Relaxed structures: P-6m2 LiPd(10-10) on I41/amd Sn(110)

8 cells of LiPd(10-10) on 7 of Sn(110), with [0001] along [1-10]; the film is strained by +1.0% and +0.0% in the plane and −0.4% along its normal. The learned potential PET-MAD placed the film on the substrate, for up to three pairs of terminations. DFT then relaxed up to 6 Å on each side of the interface, with the rest of the substrate held and the rest of the film rigid, and the same atoms of each slab alone.

The interface (40 Li, 40 Pd and 42 Sn atoms), relaxed in r2SCAN+rVV10:
122
Lattice="0 8.254 0 -11.1485 4.127 0 0 0 35.84" pbc="T T F"
Sn -9.551 4.132 6.71
Sn -6.366 4.132 6.71
Sn -3.18 4.132 6.71
Sn -11.144 8.259 6.71
Sn -7.958 8.259 6.71
Sn -4.773 8.259 6.71
Sn -1.588 8.259 6.71
Sn -5.563 2.068 8.697
Sn -2.378 2.068 8.697
Sn -10.341 6.195 8.697
Sn -7.156 6.195 8.697
Sn -3.97 6.195 8.697
Sn -0.785 6.195 8.697
Sn -8.748 10.322 8.697
Sn -11.138 4.132 10.83
Sn -7.953 4.132 10.83
Sn -4.768 4.132 10.83
Sn -1.582 4.132 10.83
Sn -9.546 8.259 10.83
Sn -6.36 8.259 10.83
Sn -3.175 8.259 10.83
Sn -0.639 2.128 12.847
Sn -2.214 6.258 12.85
Sn -10.163 10.397 12.834
Sn -6.98 10.396 12.835
Sn -3.819 2.128 12.851
Sn -8.589 6.264 12.851
Sn -5.398 6.267 12.86
Sn -0.046 4.294 14.931
Sn -9.603 4.223 14.987
Sn -6.433 4.238 14.986
Sn -3.25 4.271 14.969
Sn -1.631 8.348 14.996
Sn -7.994 8.433 14.954
Sn -4.801 8.385 15.018
Sn -2.089 2.351 17.007
Sn -6.899 6.446 17.028
Sn -10.076 6.465 16.993
Sn -5.337 2.338 17.094
Sn -3.664 6.399 17.108
Sn -0.505 6.382 17.085
Sn -8.522 10.536 17.101
Pd -10.113 4.172 18.574
Pd -1.792 8.34 18.584
Pd -10.128 8.703 18.648
Pd -7.304 4.245 18.66
Pd -1.801 4.524 18.693
Pd -4.564 8.484 18.676
Pd -7.322 8.627 18.679
Pd -4.555 4.386 18.751
Li -0.403 2.303 19.406
Li -8.698 6.434 19.424
Li -3.205 2.297 19.52
Li -5.899 6.444 19.568
Li -5.969 2.305 19.711
Li -3.132 6.463 19.736
Li -0.362 6.464 19.759
Li -8.734 10.58 19.767
Pd -0.377 0.281 21.092
Pd -8.741 4.403 21.11
Pd -0.374 4.377 21.126
Pd -8.736 8.498 21.126
Pd -5.946 8.501 21.146
Pd -3.158 8.527 21.127
Pd -5.956 4.389 21.161
Pd -3.16 4.377 21.164
Li -1.75 2.327 21.907
Li -10.135 6.453 21.886
Li -7.365 6.452 21.917
Li -4.534 2.323 21.959
Li -4.571 6.453 21.969
Li -1.765 6.458 21.997
Li -10.129 10.584 21.998
Li -7.339 10.577 21.996
Pd -10.133 4.402 23.502
Pd -7.351 4.397 23.519
Pd -4.558 4.39 23.529
Pd -1.765 4.386 23.522
Pd -10.13 8.511 23.512
Pd -7.345 8.512 23.518
Pd -4.552 8.52 23.52
Pd -1.764 8.528 23.507
Li -5.949 2.329 24.329
Li -3.162 2.329 24.329
Li -0.375 2.329 24.329
Li -8.737 6.456 24.329
Li -5.949 6.456 24.329
Li -3.162 6.456 24.329
Li -0.375 6.456 24.329
Li -8.737 10.583 24.329
Pd -0.375 0.264 25.898
Pd -8.737 4.391 25.898
Pd -5.95 4.391 25.898
Pd -3.163 4.391 25.898
Pd -0.375 4.391 25.898
Pd -8.737 8.518 25.898
Pd -5.95 8.518 25.898
Pd -3.163 8.518 25.898
Li -4.552 2.328 26.722
Li -1.765 2.328 26.722
Li -10.126 6.455 26.722
Li -7.339 6.455 26.722
Li -4.552 6.455 26.722
Li -1.765 6.455 26.722
Li -10.126 10.582 26.722
Li -7.339 10.582 26.722
Pd -10.136 4.389 28.246
Pd -7.349 4.389 28.246
Pd -4.562 4.389 28.246
Pd -1.775 4.389 28.246
Pd -10.136 8.516 28.246
Pd -7.349 8.516 28.246
Pd -4.562 8.516 28.246
Pd -1.775 8.516 28.246
Li -5.955 2.326 29.188
Li -3.168 2.326 29.188
Li -0.381 2.326 29.188
Li -8.743 6.453 29.188
Li -5.955 6.453 29.188
Li -3.168 6.453 29.188
Li -0.381 6.453 29.188
Li -8.743 10.58 29.188

The strained slab of P-6m2 LiPd(10-10) alone (40 Li and 40 Pd atoms), relaxed in r2SCAN+rVV10:
80
Lattice="0 8.254 0 -11.1485 4.127 0 0 0 24" pbc="T T F"
Pd -10.13 4.402 6.867
Pd -7.344 4.404 6.867
Pd -4.556 4.404 6.865
Pd -1.77 4.403 6.865
Pd -10.131 8.531 6.864
Pd -7.343 8.531 6.864
Pd -4.555 8.531 6.864
Pd -1.769 8.531 6.867
Li -5.949 2.339 7.195
Li -3.162 2.34 7.215
Li -0.376 2.34 7.196
Li -8.74 6.467 7.201
Li -5.95 6.468 7.203
Li -3.164 6.467 7.198
Li -0.376 6.467 7.206
Li -8.736 10.593 7.204
Pd -0.375 0.274 9.157
Pd -8.736 4.4 9.157
Pd -5.948 4.4 9.156
Pd -3.162 4.401 9.156
Pd -0.375 4.402 9.155
Pd -8.736 8.528 9.154
Pd -5.949 8.527 9.154
Pd -3.163 8.528 9.156
Li -4.558 2.336 9.756
Li -1.767 2.339 9.756
Li -10.131 6.465 9.752
Li -7.343 6.463 9.753
Li -4.556 6.464 9.754
Li -1.769 6.465 9.752
Li -10.13 10.592 9.754
Li -7.343 10.591 9.75
Pd -10.129 4.399 11.474
Pd -7.341 4.399 11.473
Pd -4.554 4.4 11.473
Pd -1.767 4.4 11.473
Pd -10.128 8.526 11.473
Pd -7.342 8.525 11.473
Pd -4.556 8.525 11.474
Pd -1.768 8.527 11.474
Li -5.947 2.336 12.247
Li -3.16 2.336 12.247
Li -0.373 2.336 12.247
Li -8.734 6.463 12.247
Li -5.947 6.463 12.247
Li -3.16 6.463 12.247
Li -0.373 6.463 12.247
Li -8.734 10.59 12.247
Pd -0.373 0.272 13.816
Pd -8.734 4.399 13.816
Pd -5.947 4.399 13.816
Pd -3.16 4.399 13.816
Pd -0.373 4.399 13.816
Pd -8.734 8.525 13.816
Pd -5.947 8.525 13.816
Pd -3.16 8.525 13.816
Li -4.549 2.335 14.64
Li -1.762 2.335 14.64
Li -10.123 6.462 14.64
Li -7.336 6.462 14.64
Li -4.549 6.462 14.64
Li -1.762 6.462 14.64
Li -10.123 10.589 14.64
Li -7.336 10.589 14.64
Pd -10.133 4.397 16.164
Pd -7.346 4.397 16.164
Pd -4.559 4.397 16.164
Pd -1.772 4.397 16.164
Pd -10.133 8.524 16.164
Pd -7.346 8.524 16.164
Pd -4.559 8.524 16.164
Pd -1.772 8.524 16.164
Li -5.953 2.333 17.105
Li -3.166 2.333 17.105
Li -0.379 2.333 17.105
Li -8.74 6.46 17.105
Li -5.953 6.46 17.105
Li -3.166 6.46 17.105
Li -0.379 6.46 17.105
Li -8.74 10.587 17.105
